Relaxed crystal structures

Ti7GaC8 (Fm-3m), relaxed in r2SCAN:
{"group": "Fm-3m", "cell": {"a": 8.677}, "sites": [["Ga", "4a", 0, 0, 0], ["Ti", "4b", 0.5, 0.5, 0.5], ["Ti", "24d", 0, 0.25, 0.25], ["C", "24e", 0.2535, 0, 0], ["C", "8c", 0.25, 0.25, 0.25]]}
